Relaxed surfaces of BaCa2P2 (P-3m1)

Miller indices refer to the conventional cell with roughly a = 4.8 Å, c = 7.9 Å. A slab's termination, or an adsorbate's site, needn't be the most stable one. Unless it was free, the lattice is the bulk crystal's, which may come from another functional.

A (10-11) slab (4 Ba, 8 Ca and 8 P atoms), relaxed in r2SCAN+rVV10:
20
Lattice="4.7523 0 0 2.3762 8.8251 0 0 0 28.9392" pbc="T T F"
Ca 2.376 1.965 8.023
P 4.752 0.596 8.723
Ba 4.752 6.851 9.014
P 2.376 4.517 9.324
Ca 4.752 3.181 10.184
Ca 2.376 8.791 11.513
P 4.752 7.416 12.336
Ba 2.376 4.991 12.656
P 4.752 2.551 12.964
Ca 2.376 1.201 13.774
Ca 4.752 6.853 15.165
P 2.376 5.503 15.976
Ba 4.752 3.062 16.283
P 2.376 0.637 16.604
Ca 2.376 8.087 17.427
Ca 2.376 4.872 18.755
P 4.752 3.536 19.615
Ba 2.376 1.202 19.925
P 2.376 7.458 20.217
Ca 4.752 6.088 20.917

A (0001) slab (2 Ba, 4 Ca and 4 P atoms), relaxed in r2SCAN+rVV10:
10
Lattice="4.7523 0 0 -2.3762 4.1156 0 0 0 29.2611" pbc="T T F"
Ca 2.376 1.372 7.894
P 0 2.744 8.69
Ba 0 0 10.726
P 2.376 1.372 12.744
Ca 0 2.744 13.554
Ca 2.376 1.372 15.707
P 0 2.744 16.517
Ba 0 0 18.535
P 2.376 1.372 20.571
Ca 0 2.744 21.368

A (10-12) slab (12 Ba, 24 Ca and 24 P atoms), relaxed in r2SCAN+rVV10:
60
Lattice="9.5046 0 0 0 11.3445 0 0 0 32.7929" pbc="T T F"
Ba 0 0.648 8.041
Ca 0 4.461 8.203
Ca 4.752 3.86 8.308
P 2.19 2.728 8.495
P 7.314 2.728 8.495
P 4.752 5.97 10.277
P 0 6.195 10.404
Ca 2.321 4.541 10.724
Ca 7.183 4.541 10.724
Ca 2.534 1.027 10.802
Ca 6.971 1.027 10.802
Ba 2.456 8.321 10.758
Ba 7.048 8.321 10.758
P 0 10.833 11.012
P 4.752 10.71 11.355
P 2.388 2.966 13.085
P 7.116 2.966 13.085
Ca 0 1.441 13.271
Ca 4.752 1.397 13.47
Ba 4.752 5.337 13.596
Ca 0 9.318 13.582
Ba 0 5.381 13.651
Ca 4.752 9.276 13.782
P 2.352 7.751 14.067
P 7.153 7.751 14.067
P 0 11.337 15.762
P 4.752 11.311 15.925
Ca 2.346 9.785 16.21
Ca 7.158 9.785 16.21
Ba 2.342 2.386 16.396
Ba 7.163 2.386 16.396
Ca 2.346 6.331 16.583
Ca 7.158 6.331 16.583
P 4.752 4.805 16.868
P 0 4.78 17.031
P 2.352 8.366 18.726
P 7.153 8.366 18.726
Ca 4.752 6.84 19.011
Ba 0 10.735 19.142
Ca 0 6.798 19.211
Ba 4.752 10.779 19.197
Ca 4.752 3.375 19.323
Ca 0 3.331 19.522
P 2.388 1.806 19.708
P 7.116 1.806 19.708
P 4.752 5.407 21.438
P 0 5.284 21.781
Ca 2.534 3.744 21.991
Ca 6.971 3.744 21.991
Ba 2.456 7.796 22.035
Ba 7.048 7.796 22.035
Ca 2.321 0.231 22.069
Ca 7.183 0.231 22.069
P 0 9.921 22.389
P 4.752 10.147 22.516
P 2.19 2.044 24.298
P 7.314 2.044 24.298
Ca 4.752 0.911 24.485
Ca 0 0.311 24.59
Ba 0 4.124 24.752

A (20-21) slab (12 Ba, 24 Ca and 24 P atoms), relaxed in r2SCAN+rVV10:
60
Lattice="9.5046 0 0 2.3762 16.1466 0 0 0 27.7391" pbc="T T F"
Ca 9.558 10.997 8.047
Ca 4.693 10.989 8.1
Ba 2.393 15.592 8.093
P 9.671 13.699 8.804
P 4.584 13.679 8.874
P 7.138 9.904 8.973
P 2.359 9.735 9.122
Ca 7.143 12.898 9.696
Ba 4.753 7.451 9.89
Ba 9.497 7.469 9.902
Ca 2.464 2.554 10.022
Ca 7.026 2.524 10.061
Ca 2.348 12.514 10.07
P 2.375 5.282 10.75
P 9.516 1.321 10.825
P 7.12 5.256 10.757
P 4.723 1.4 11.151
Ca 9.507 4.165 11.832
Ca 7.149 10.005 11.801
Ba 4.8 15.08 11.848
Ba 9.459 15.088 11.846
Ca 4.739 4.219 11.969
Ca 2.358 9.833 12
P 7.151 12.832 12.66
P 4.802 8.751 12.925
P 2.345 12.746 12.864
P 9.455 8.802 13.04
Ca 9.548 1.342 13.843
Ba 7.155 6.542 13.839
Ca 4.787 11.626 13.765
Ba 2.35 6.457 13.9
Ca 9.461 11.658 13.897
Ca 4.718 1.373 13.974
P 9.555 4.198 14.699
P 4.703 4.249 14.814
P 7.159 0.253 14.875
P 2.354 0.167 15.079
Ca 7.147 3.167 15.74
Ca 4.766 8.781 15.77
Ca 2.356 2.995 15.938
Ca 9.502 8.835 15.907
Ba 2.422 14.058 15.894
Ba 7.081 14.066 15.891
P 4.781 11.6 16.588
P 9.493 11.679 16.914
P 2.385 7.743 16.982
P 7.13 7.717 16.989
Ca 7.157 0.485 17.669
Ca 7.04 10.445 17.717
Ca 2.479 10.475 17.678
Ba 4.752 5.549 17.849
Ba 9.512 5.53 17.837
Ca 2.362 0.101 18.044
P 7.146 3.264 18.617
P 2.367 3.095 18.766
P 11.714 15.447 18.935
P 7.296 15.467 18.865
Ca 4.812 2.011 19.639
Ba 9.488 13.554 19.646
Ca 9.451 2.002 19.692
